Relaxed structures from a DFT study of the coincidence interface of Si-terminated NiSi2(111) with Ta-terminated WC-type TaN(0001)

They can include metastable forms and reference structures, such as a clean host or a free molecule. Learned potentials proposed many of the starting structures, and made any amorphous part.

A slab (N36Ni26Si52Ta48), relaxed in r2SCAN with the first 24 atoms held:
162
Lattice="9.52 3.2978 0 -7.616 6.5957 0 0 0 31.4556" pbc="T T F"
N 0 0 24.013
N 4.76 1.649 24.013
N 1.904 2.199 24.013
N -0.952 2.748 24.013
N -3.808 3.298 24.013
N 6.664 3.847 24.013
N 3.808 4.397 24.013
N 0.952 4.947 24.013
N -1.904 5.496 24.013
N -4.76 6.046 24.013
N 2.856 7.145 24.013
N 0 7.695 24.013
Ta 1.587 0.55 25.456
Ta -1.269 1.099 25.456
Ta 6.347 2.199 25.456
Ta 3.491 2.748 25.456
Ta 0.635 3.298 25.456
Ta -2.221 3.847 25.456
Ta -5.077 4.397 25.456
Ta 5.395 4.947 25.456
Ta 2.539 5.496 25.456
Ta -0.317 6.046 25.456
Ta -3.173 6.596 25.456
Ta 1.587 8.245 25.456
Si 0.477 1.557 4.677
Si 4.282 1.552 4.672
Si -5.234 4.85 4.688
Si -1.417 4.858 4.675
Si 2.385 4.851 4.695
Si 6.191 4.85 4.671
Si 0.489 8.155 4.675
Ni 4.292 3.74 5.387
Ni -3.319 3.758 5.369
Ni 0.48 3.755 5.4
Ni 8.09 3.756 5.375
Ni -5.24 7.041 5.385
Ni -1.421 7.066 5.36
Ni 2.388 7.052 5.404
Si 2.383 2.643 6.083
Si -1.424 2.65 6.088
Si 6.2 2.657 6.106
Si 4.302 5.943 6.065
Si -3.319 5.961 6.067
Si 0.469 5.961 6.082
Si 2.369 9.256 6.096
Si 0.481 3.749 7.688
Si 4.298 3.725 7.679
Si -3.306 3.757 7.661
Si 8.087 3.757 7.674
Si -5.246 7.04 7.677
Si -1.418 7.075 7.658
Si 2.383 7.051 7.688
Ni -1.42 2.647 8.446
Ni 2.385 2.623 8.433
Ni 4.322 5.924 8.4
Ni -3.307 5.975 8.413
Ni 0.457 5.968 8.431
Ni 6.208 2.658 8.498
Ni 2.346 9.256 8.462
Si -5.224 4.847 9.119
Si 2.38 4.847 9.128
Si -1.422 4.85 9.242
Si 0.475 1.556 9.287
Si 4.297 1.562 9.268
Si 6.219 4.855 9.294
Si 0.471 8.139 9.326
Si 4.334 5.939 10.744
Si 2.385 2.633 10.805
Si -1.408 2.66 10.814
Si -3.304 5.994 10.769
Si 0.45 5.967 10.802
Si 2.351 9.261 10.842
Si 6.235 2.654 10.897
Ni -5.214 4.844 11.311
Ni 2.374 4.868 11.316
Ni -1.435 4.847 11.511
Ni 0.485 1.568 11.593
Ni 4.322 1.569 11.56
Ni 6.213 4.884 11.608
Ni 0.491 8.128 11.667
Si -3.356 3.847 12.311
Si 4.228 3.81 12.261
Si -5.217 6.977 12.271
Si 2.484 6.991 12.251
Si 0.524 3.806 12.45
Si -1.438 6.962 12.443
Si 8.121 3.818 12.46
Ni 2.491 4.765 13.71
Ni -5.143 4.904 13.697
Ni -1.634 4.802 14.062
Ni 6.758 4.593 14.324
Si -2.681 8.171 14.537
Si 0.242 9.175 14.508
Si 1.91 2.7 14.648
Si 2.894 6.855 14.643
Si -4.708 6.97 14.634
Ni -0.694 7.165 14.601
Si -0.89 2.737 14.672
Si -3.58 3.485 14.665
Si 4.422 3.95 14.656
Si 0.546 5.074 14.715
Si -6.946 6.035 14.666
Ta -1.275 1.105 16.745
Ta -5.082 4.415 16.696
Ta 2.544 5.435 16.725
Ta -3.141 6.615 16.749
Ta 1.555 8.202 16.747
Ta 1.575 0.577 16.825
Ta 6.357 2.216 16.75
Ta 3.525 2.732 16.817
Ta 0.615 3.282 16.823
Ta -2.202 3.901 16.813
Ta 5.434 4.987 16.783
Ta -0.348 6.027 16.859
N -3.815 3.334 18.221
N 6.67 3.864 18.237
N 3.824 4.392 18.23
N -4.76 6.06 18.222
N 2.858 7.123 18.189
N -0.021 7.697 18.245
N -2.841 8.237 18.241
N 1.893 9.865 18.225
N 1.91 2.212 18.268
N -0.963 2.734 18.255
N 0.957 4.946 18.264
N -1.915 5.502 18.288
Ta 6.349 2.202 19.676
Ta 3.495 2.751 19.689
Ta 0.635 3.297 19.697
Ta -2.226 3.85 19.692
Ta -5.08 4.4 19.658
Ta 8.251 4.393 19.674
Ta 5.396 4.952 19.674
Ta 2.544 5.496 19.669
Ta -0.317 6.044 19.702
Ta -3.178 6.597 19.681
Ta -6.031 7.143 19.685
Ta 1.586 8.239 19.667
N 4.762 1.65 21.127
N 1.905 2.197 21.132
N -0.954 2.745 21.131
N -3.813 3.301 21.123
N 6.664 3.849 21.123
N 3.81 4.401 21.125
N 0.957 4.947 21.133
N -1.908 5.498 21.136
N -4.762 6.044 21.123
N 2.857 7.145 21.115
N 0.002 7.699 21.127
N 1.901 9.889 21.122
Ta 6.347 2.2 22.58
Ta 3.492 2.749 22.582
Ta 0.635 3.297 22.585
Ta -2.223 3.847 22.583
Ta -5.079 4.397 22.575
Ta 8.25 4.396 22.58
Ta 5.395 4.948 22.579
Ta 2.54 5.497 22.578
Ta -0.317 6.047 22.585
Ta -3.174 6.596 22.582
Ta -6.03 7.144 22.581
Ta 1.587 8.244 22.577

A slab (N36Ni21Si42Ta48), relaxed in r2SCAN with the first 24 atoms held:
147
Lattice="9.52 3.2978 0 -7.616 6.5957 0 0 0 31.4556" pbc="T T F"
N 1.91 2.197 24.013
N -0.946 2.746 24.013
N -3.802 3.296 24.013
N 6.67 3.846 24.013
N 3.814 4.395 24.013
N 0.958 4.945 24.013
N -1.898 5.495 24.013
N -4.754 6.044 24.013
N -7.61 6.594 24.013
N 2.862 7.144 24.013
N 0.006 7.693 24.013
N -2.85 8.243 24.013
Ta -1.263 1.098 25.456
Ta 3.497 2.746 25.456
Ta 0.641 3.296 25.456
Ta -2.215 3.846 25.456
Ta -5.071 4.395 25.456
Ta 5.401 4.945 25.456
Ta 2.545 5.495 25.456
Ta -0.311 6.044 25.456
Ta -3.167 6.594 25.456
Ta -6.023 7.144 25.456
Ta 1.593 8.243 25.456
Ta -1.263 8.792 25.456
Si 1.914 1.096 7.006
Si -3.8 4.405 6.985
Si -0.003 4.392 6.985
Si 3.814 4.395 6.956
Si 7.621 4.399 7.006
Si -1.89 7.687 6.985
Si 1.907 7.691 7.006
Ni -1.919 3.297 7.695
Ni 1.917 3.299 7.661
Ni 5.712 3.3 7.661
Ni -7.61 6.594 7.729
Ni -3.791 6.612 7.695
Ni 0.016 6.575 7.695
Ni 3.814 6.586 7.661
Si 0.005 2.224 8.372
Si 3.817 2.215 8.412
Si -5.682 5.482 8.372
Si -1.898 5.495 8.42
Si 1.925 5.483 8.412
Si 5.701 5.488 8.412
Si -0.016 8.778 8.372
Si -1.926 3.325 10.003
Si 1.91 3.32 9.966
Si 5.697 3.284 9.966
Si -7.61 6.594 10
Si -3.763 6.604 10.003
Si -0.005 6.555 10.003
Si 3.835 6.582 9.966
Ni 0.008 2.258 10.693
Ni -5.653 5.462 10.693
Ni -0.048 8.763 10.693
Ni 3.815 2.234 10.784
Ni -1.898 5.495 10.754
Ni 1.942 5.476 10.784
Ni 5.686 5.476 10.784
Si 1.901 1.081 11.417
Si 7.641 4.396 11.417
Si 1.9 7.71 11.417
Si -3.717 4.397 11.696
Si 3.814 4.395 11.687
Si -0.037 4.468 11.696
Si -1.939 7.62 11.696
Si 0.03 2.249 12.989
Si -5.673 5.448 12.989
Si -0.051 8.787 12.989
Si 3.804 2.213 13.142
Si 1.93 5.495 13.142
Si 5.709 5.478 13.142
Ni 1.838 1.061 13.638
Ni 7.69 4.351 13.638
Ni 1.915 7.774 13.638
Ni -3.832 4.285 14.073
Ni 0.117 4.425 14.073
Ni 3.814 4.395 14.125
Ni -1.978 7.774 14.073
Si -1.68 3.002 14.624
Si -7.61 6.594 14.573
Si -4.166 6.553 14.624
Si 0.152 6.929 14.624
Si 1.939 3.114 14.674
Si 5.861 3.412 14.674
Si -1.898 5.495 14.705
Si 3.643 6.66 14.674
Ta 1.616 0.6 16.657
Ta 8.2 4.389 16.657
Ta 1.627 8.197 16.657
Ta 3.541 2.774 16.774
Ta 0.583 3.308 16.813
Ta -5.032 4.44 16.813
Ta 5.355 4.969 16.774
Ta 2.547 5.442 16.774
Ta -1.244 8.736 16.813
Ta -2.287 3.864 16.861
Ta -0.291 5.973 16.861
Ta -3.116 6.647 16.861
N -7.61 6.594 18.138
N 1.915 2.218 18.205
N -0.98 2.73 18.249
N 6.649 3.839 18.205
N 3.814 4.395 18.247
N -4.751 6.082 18.249
N 2.878 7.129 18.205
N 0.037 7.672 18.249
N 4.778 1.665 18.287
N 0.968 4.926 18.287
N -1.898 5.495 18.315
N 5.696 6.595 18.287
Ta 1.587 0.554 19.643
Ta 8.254 4.387 19.643
Ta 1.601 8.245 19.643
Ta 3.495 2.748 19.68
Ta 0.635 3.287 19.684
Ta -2.22 3.841 19.711
Ta -5.076 4.404 19.684
Ta 5.4 4.942 19.68
Ta 2.547 5.496 19.68
Ta -0.305 6.042 19.711
Ta -3.169 6.6 19.711
Ta -1.253 8.792 19.684
N 4.767 1.653 21.136
N 1.908 2.193 21.12
N -0.946 2.736 21.127
N 6.675 3.846 21.12
N 3.814 4.395 21.127
N 0.963 4.941 21.136
N -1.898 5.495 21.147
N -4.762 6.05 21.127
N -7.61 6.594 21.102
N 5.713 6.592 21.136
N 2.86 7.147 21.12
N 0.015 7.698 21.127
Ta -1.262 1.095 22.571
Ta 3.496 2.747 22.581
Ta 0.641 3.293 22.581
Ta -2.216 3.844 22.588
Ta -5.074 4.397 22.581
Ta 5.401 4.944 22.581
Ta 2.546 5.495 22.581
Ta -0.309 6.045 22.588
Ta -3.169 6.595 22.588
Ta -6.026 7.144 22.571
Ta 1.594 8.245 22.571
Ta -1.261 8.794 22.581

A slab (N36Ni21Si42Ta48), relaxed in r2SCAN with the first 24 atoms held:
147
Lattice="9.52 3.2978 0 -7.616 6.5957 0 0 0 31.4556" pbc="T T F"
N 4.757 1.65 24.013
N 1.901 2.2 24.013
N -0.955 2.75 24.013
N 9.517 3.299 24.013
N 6.661 3.849 24.013
N 3.805 4.398 24.013
N 0.949 4.948 24.013
N -1.907 5.498 24.013
N -4.763 6.047 24.013
N 5.709 6.597 24.013
N 2.853 7.147 24.013
N -0.003 7.696 24.013
Ta 3.17 1.101 25.456
Ta 0.314 1.65 25.456
Ta 7.93 2.75 25.456
Ta 5.074 3.299 25.456
Ta 2.218 3.849 25.456
Ta -0.638 4.398 25.456
Ta -3.494 4.948 25.456
Ta 6.978 5.498 25.456
Ta 4.122 6.047 25.456
Ta 1.266 6.597 25.456
Ta -1.59 7.147 25.456
Ta 3.17 8.796 25.456
Si 1.584 0.551 6.954
Si -4.121 3.844 6.974
Si -0.322 3.847 6.998
Si 7.288 3.845 6.974
Si 3.488 3.858 6.974
Si -2.225 7.149 6.998
Si 1.586 7.146 6.998
Ni -2.214 2.732 7.68
Ni 1.582 2.743 7.656
Ni 5.372 2.749 7.68
Ni -0.32 6.047 7.715
Ni -4.133 6.052 7.656
Ni 3.498 6.065 7.68
Ni 1.59 9.347 7.656
Si -0.308 1.639 8.403
Si 3.472 1.645 8.403
Si -2.244 4.932 8.364
Si 1.607 4.938 8.364
Si 5.392 4.948 8.401
Si -0.324 8.271 8.364
Si 3.492 8.262 8.403
Si -2.235 2.712 9.989
Si 1.604 2.739 9.962
Si 5.365 2.778 9.989
Si -4.148 6.035 9.962
Si -0.32 6.047 9.987
Si 3.526 6.056 9.989
Si 1.583 9.368 9.962
Ni -2.273 4.92 10.685
Ni 1.633 4.92 10.685
Ni 5.392 4.948 10.73
Ni -0.32 8.302 10.685
Ni -0.292 1.63 10.775
Ni 3.456 1.636 10.775
Ni 3.491 8.281 10.775
Si -0.328 3.864 11.41
Si -2.208 7.146 11.41
Si 1.575 7.133 11.41
Si 1.584 0.551 11.667
Si -4.163 3.769 11.682
Si 3.575 3.859 11.682
Si 7.244 3.919 11.682
Si -2.277 4.93 12.984
Si 1.625 4.912 12.984
Si -0.309 8.3 12.984
Si -0.303 1.648 13.132
Si 3.477 1.636 13.132
Si 3.481 8.263 13.132
Ni -0.3 3.923 13.634
Ni -2.17 7.092 13.634
Ni 1.509 7.127 13.634
Ni 1.584 0.551 14.076
Ni 3.465 3.745 14.058
Ni -4.207 3.92 14.058
Ni 7.397 3.881 14.058
Si 5.591 2.444 14.624
Si -2.059 3.075 14.624
Si -0.32 6.047 14.578
Si 3.123 6.027 14.624
Si 1.446 2.806 14.653
Si 5.392 4.948 14.663
Si -4.01 6.139 14.653
Si 1.604 9.197 14.653
Ta -0.592 4.343 16.67
Ta 1.292 6.664 16.67
Ta -1.66 7.135 16.67
Ta 3.134 1.109 16.757
Ta 0.326 1.614 16.757
Ta 7.87 2.757 16.813
Ta 2.255 3.897 16.813
Ta -3.47 4.893 16.813
Ta -6.324 5.526 16.757
Ta 5.03 3.332 16.857
Ta 6.972 5.443 16.857
Ta 4.173 6.069 16.857
N 1.882 2.214 18.232
N -0.938 2.74 18.237
N 0.951 4.973 18.197
N -1.886 5.483 18.197
N -4.742 6.057 18.232
N 2.853 7.166 18.237
N -0.026 7.685 18.197
N -2.876 8.236 18.237
N 1.899 9.872 18.232
N -3.783 3.292 18.314
N 6.641 3.828 18.314
N 3.797 4.427 18.314
Ta -0.63 4.402 19.648
Ta 1.259 6.601 19.648
Ta -1.59 7.139 19.648
Ta 3.167 1.101 19.671
Ta 0.316 1.647 19.671
Ta -2.53 2.196 19.709
Ta 5.065 3.291 19.709
Ta 2.211 3.856 19.684
Ta -3.483 4.951 19.684
Ta -6.348 5.501 19.671
Ta 4.12 6.06 19.709
Ta 0.312 9.335 19.684
N 1.899 2.2 21.125
N -0.947 2.752 21.126
N -3.806 3.302 21.141
N 9.518 3.297 21.125
N 6.661 3.843 21.141
N 3.8 4.402 21.141
N 0.945 4.954 21.116
N -1.9 5.498 21.116
N -4.762 6.05 21.125
N 2.847 7.152 21.126
N -0.006 7.69 21.116
N -2.861 8.238 21.126
Ta 3.17 1.1 22.578
Ta 0.315 1.65 22.578
Ta -2.539 2.2 22.587
Ta 7.931 2.747 22.581
Ta 5.073 3.297 22.587
Ta 2.216 3.85 22.581
Ta -0.636 4.4 22.572
Ta -3.491 4.95 22.581
Ta -6.35 5.498 22.578
Ta 4.121 6.049 22.587
Ta 1.265 6.597 22.572
Ta -1.589 7.145 22.572

A slab (N36Ni22Si44Ta48), relaxed in r2SCAN with the first 24 atoms held:
150
Lattice="9.52 3.2978 0 -7.616 6.5957 0 0 0 31.4556" pbc="T T F"
N 4.759 1.648 24.013
N 1.903 2.198 24.013
N -0.953 2.747 24.013
N 9.519 3.297 24.013
N 6.663 3.847 24.013
N 3.807 4.396 24.013
N 0.951 4.946 24.013
N -1.905 5.495 24.013
N -4.761 6.045 24.013
N 5.711 6.595 24.013
N 2.855 7.144 24.013
N -0.001 7.694 24.013
Ta 1.585 0.549 25.456
Ta 6.345 2.198 25.456
Ta 3.489 2.747 25.456
Ta 0.633 3.297 25.456
Ta -2.223 3.847 25.456
Ta 8.249 4.396 25.456
Ta 5.393 4.946 25.456
Ta 2.537 5.495 25.456
Ta -0.319 6.045 25.456
Ta -3.175 6.595 25.456
Ta 4.441 7.694 25.456
Ta 1.585 8.244 25.456
Si -1.414 1.494 6.576
Si 2.396 1.503 6.596
Si -3.315 4.799 6.6
Si 0.501 4.789 6.573
Si 4.282 4.798 6.577
Si -1.42 8.081 6.571
Si 2.409 8.111 6.585
Ni 6.183 3.676 7.246
Ni 0.513 6.995 7.235
Ni 0.489 0.414 7.297
Ni -1.393 3.693 7.289
Ni 2.39 3.698 7.289
Ni -3.319 6.999 7.312
Ni 4.294 6.998 7.309
Si 6.208 5.878 7.939
Si 0.503 2.601 8.04
Si 4.282 2.603 8.023
Si -5.229 5.905 8.011
Si -1.391 5.903 7.951
Si 2.393 5.888 8.006
Si 0.484 9.192 7.954
Si 6.174 3.679 9.543
Si 0.514 7.002 9.53
Si 0.484 0.417 9.589
Si -1.377 3.693 9.575
Si 2.381 3.693 9.587
Si -3.337 7.017 9.6
Si 4.29 6.985 9.591
Ni 6.222 5.866 10.25
Ni -1.374 5.926 10.271
Ni 0.467 9.195 10.28
Ni 0.519 2.604 10.443
Ni 4.254 2.616 10.415
Ni -5.25 5.901 10.373
Ni 2.387 5.874 10.38
Si -3.289 4.782 11.015
Si -1.382 1.476 11.139
Si 2.32 8.078 11.148
Si 4.334 4.841 11.211
Si -1.434 8.135 11.163
Si 0.468 4.79 11.283
Si 2.388 1.481 11.369
Si 6.31 5.831 12.542
Si -1.419 5.948 12.541
Si 0.424 9.22 12.618
Si -5.361 5.813 12.674
Si 2.332 5.867 12.695
Si 4.217 2.7 12.75
Si 0.542 2.574 12.851
Ni -3.209 4.683 13.198
Ni -1.372 1.456 13.425
Ni 2.174 8.068 13.428
Ni -1.449 8.265 13.441
Ni 4.419 4.882 13.526
Ni 0.491 4.761 13.645
Ni 2.36 1.393 13.741
Si 0.322 0.28 14.475
Si -1.215 3.488 14.5
Si 6.36 3.79 14.458
Si 0.278 7.246 14.55
Si 2.523 4.114 14.676
Ni -1.715 5.924 14.72
Si -4.272 5.904 14.78
Si 5.556 6.61 14.785
Si 3.174 6.678 14.843
Si -3.18 8.022 14.83
Ta -1.264 1.133 16.595
Ta 1.619 0.577 16.73
Ta 0.651 3.327 16.748
Ta 1.622 8.241 16.657
Ta -1.268 8.777 16.663
Ta 3.455 2.766 16.821
Ta -2.253 3.871 16.79
Ta 5.362 4.914 16.755
Ta -0.286 6.026 16.828
Ta -5.096 4.419 16.851
Ta 2.509 5.464 16.905
Ta -3.126 6.595 16.935
N -0.005 0.021 18.143
N 1.883 2.208 18.244
N -0.954 2.746 18.189
N 6.659 3.841 18.153
N 0.022 7.702 18.198
N 4.774 1.667 18.26
N 3.803 4.391 18.288
N 0.937 4.922 18.302
N -1.88 5.494 18.296
N -4.765 6.057 18.288
N 5.703 6.579 18.253
N 2.846 7.155 18.267
Ta 6.356 2.206 19.649
Ta 8.248 4.395 19.62
Ta 1.583 8.254 19.65
Ta 1.577 0.554 19.666
Ta 3.491 2.746 19.694
Ta 0.624 3.288 19.679
Ta -2.222 3.838 19.682
Ta 5.397 4.941 19.673
Ta 2.535 5.494 19.718
Ta -0.313 6.047 19.699
Ta -3.17 6.598 19.721
Ta 4.437 7.696 19.704
N 4.767 1.655 21.132
N 1.898 2.195 21.128
N -0.956 2.738 21.115
N 9.513 3.302 21.104
N 6.669 3.846 21.106
N 3.811 4.394 21.138
N 0.947 4.943 21.141
N -1.901 5.491 21.141
N -4.768 6.049 21.137
N 5.713 6.59 21.13
N 2.85 7.153 21.132
N 0.002 7.703 21.118
Ta 1.582 0.55 22.577
Ta 6.348 2.2 22.573
Ta 3.489 2.747 22.585
Ta 0.631 3.295 22.581
Ta -2.222 3.844 22.582
Ta 8.249 4.395 22.565
Ta 5.396 4.944 22.579
Ta 2.537 5.496 22.589
Ta -0.318 6.047 22.586
Ta -3.174 6.596 22.589
Ta 4.441 7.694 22.586
Ta 1.584 8.248 22.573

A periodic cell (N36Ni35Si70Ta48), relaxed in r2SCAN with the first 45 atoms held:
189
Lattice="9.52 3.2978 0 -7.616 6.5957 0 0 0 26.9676" pbc="T T T"
Si -1.952 3.099 1.034
Si 5.538 3.337 1.006
Si 2.03 3.43 1.006
Si 3.864 6.422 1.006
Si -7.613 6.595 0.996
Si -3.952 6.738 1.034
Si 0.2 6.651 1.034
Ni -1.901 5.496 1.381
Ni 0.037 2.178 1.666
Ni -5.744 5.476 1.666
Ni 0.003 8.834 1.666
Ni 3.757 2.241 1.984
Ni 5.705 5.428 1.984
Ni 1.97 5.521 1.984
Si -3.797 4.416 2.424
Si -0.018 4.394 2.424
Si -1.889 7.678 2.424
Si 1.878 1.098 2.547
Si 7.633 4.372 2.547
Si 1.921 7.719 2.547
Si 3.811 4.397 2.719
N -1.901 5.496 24.242
N -0.963 2.732 24.338
N -4.764 6.066 24.338
N 0.023 7.69 24.338
N 4.792 1.666 24.35
N 1.926 2.19 24.392
N 6.664 3.867 24.392
N 3.811 4.397 24.45
N 0.956 4.912 24.35
N -7.613 6.595 24.42
N 5.684 6.611 24.35
N 2.843 7.132 24.392
Ta -2.244 3.911 25.712
Ta -0.357 5.991 25.712
Ta -3.102 6.585 25.712
Ta 6.405 2.234 25.809
Ta 0.641 3.231 25.809
Ta 4.386 7.724 25.809
Ta -1.255 1.157 25.892
Ta 3.572 2.708 25.931
Ta 5.392 5.034 25.931
Ta 2.468 5.447 25.931
Ta -5.982 7.106 25.892
Ta 1.534 8.225 25.892
Si -1.901 5.496 3.88
Si 0.001 2.194 4.019
Si -5.712 5.5 4.019
Si 0.007 8.794 4.019
Si 3.804 2.216 4.21
Si 1.926 5.492 4.21
Si 5.702 5.481 4.21
Ni -3.801 4.448 4.818
Ni -0.044 4.375 4.818
Ni -1.859 7.665 4.818
Ni 1.872 1.077 4.885
Ni 7.655 4.377 4.885
Ni 1.905 7.735 4.885
Ni 3.811 4.397 5.033
Si -1.927 3.298 5.636
Si -3.792 6.617 5.636
Si 0.014 6.573 5.636
Si 1.877 3.289 5.656
Si 5.737 3.276 5.656
Si -7.613 6.595 5.706
Si 3.818 6.625 5.656
Si 1.895 1.091 7.216
Si -3.808 4.437 7.173
Si -0.031 4.374 7.173
Si 7.631 4.391 7.216
Si -1.865 7.676 7.173
Si 1.905 7.708 7.216
Si 3.811 4.397 7.286
Ni -1.953 3.294 7.974
Ni 1.886 3.294 7.974
Ni 5.728 3.281 7.974
Ni -3.782 6.642 7.974
Ni 0.031 6.552 7.974
Ni 3.818 6.615 7.974
Ni -7.613 6.595 8.053
Si -0.023 2.229 8.751
Si 3.809 2.224 8.797
Si -5.67 5.503 8.751
Si -1.901 5.496 8.776
Si 1.93 5.484 8.797
Si 5.693 5.482 8.797
Si -0.011 8.756 8.751
Si -1.938 3.32 10.332
Si 1.9 3.318 10.32
Si 5.7 3.281 10.32
Si -3.768 6.616 10.332
Si 0.002 6.552 10.332
Si 3.832 6.591 10.32
Si -7.613 6.595 10.352
Ni -0.008 2.263 11.037
Ni -5.648 5.472 11.037
Ni -0.048 8.752 11.037
Ni 3.814 2.241 11.134
Ni -1.901 5.496 11.073
Ni 1.942 5.472 11.134
Ni 5.676 5.477 11.134
Si 1.895 1.088 11.757
Si 7.634 4.392 11.757
Si 1.903 7.71 11.757
Si -3.717 4.401 12.037
Si 3.811 4.397 12.04
Si -0.046 4.471 12.037
Si -1.942 7.616 12.037
Si 0.021 2.253 13.34
Si -5.671 5.452 13.34
Si -0.054 8.782 13.34
Si 3.803 2.219 13.501
Si 1.929 5.492 13.501
Si 5.7 5.479 13.501
Ni 1.833 1.067 13.977
Ni 7.683 4.348 13.977
Ni 1.916 7.774 13.977
Ni -3.834 4.292 14.413
Ni 0.107 4.424 14.413
Ni -1.977 7.771 14.413
Ni 3.811 4.397 14.484
Si -7.613 6.595 14.923
Si -1.695 3.002 14.967
Si 1.933 3.12 15.021
Si 5.855 3.409 15.021
Si -4.165 6.564 14.967
Si 3.644 6.661 15.021
Si 0.155 6.922 14.967
Si -1.901 5.496 15.053
Ta 1.612 0.602 17.01
Ta 8.196 4.39 17.01
Ta 1.623 8.198 17.01
Ta 3.535 2.777 17.128
Ta 5.351 4.967 17.128
Ta 2.546 5.445 17.128
Ta 0.582 3.31 17.164
Ta -2.29 3.862 17.206
Ta -5.036 4.438 17.164
Ta -0.292 5.976 17.206
Ta -3.122 6.65 17.206
Ta -1.25 8.74 17.164
N -7.613 6.595 18.489
N 4.773 1.671 18.637
N 1.912 2.22 18.56
N -0.982 2.727 18.596
N 6.646 3.841 18.56
N 3.811 4.397 18.604
N 0.969 4.926 18.637
N -4.758 6.084 18.596
N 5.69 6.593 18.637
N 2.875 7.13 18.56
N 0.037 7.676 18.596
N -1.901 5.496 18.656
Ta 1.582 0.556 19.999
Ta 3.492 2.751 20.042
Ta 0.634 3.287 20.036
Ta -2.225 3.84 20.049
Ta -5.082 4.405 20.036
Ta 8.251 4.387 19.999
Ta 5.395 4.943 20.042
Ta 2.545 5.496 20.042
Ta -0.306 6.043 20.049
Ta -3.173 6.604 20.049
Ta 1.599 8.247 19.999
Ta -1.256 8.796 20.036
N 4.765 1.664 21.483
N 1.909 2.192 21.481
N -0.949 2.73 21.472
N 6.67 3.852 21.481
N 3.811 4.397 21.499
N 0.967 4.937 21.483
N -1.901 5.496 21.468
N -4.772 6.054 21.472
N -7.613 6.595 21.465
N 5.7 6.589 21.483
N 2.852 7.145 21.481
N 0.018 7.703 21.472
Ta 1.585 0.553 22.938
Ta 6.359 2.21 22.929
Ta 0.643 3.283 22.929
Ta -2.227 3.837 22.897
Ta 8.252 4.391 22.938
Ta -0.302 6.043 22.897
Ta -3.175 6.607 22.897
Ta 4.43 7.697 22.929
Ta 1.595 8.246 22.938
Ta 3.498 2.754 22.961
Ta 5.39 4.947 22.961
Ta 2.544 5.489 22.961
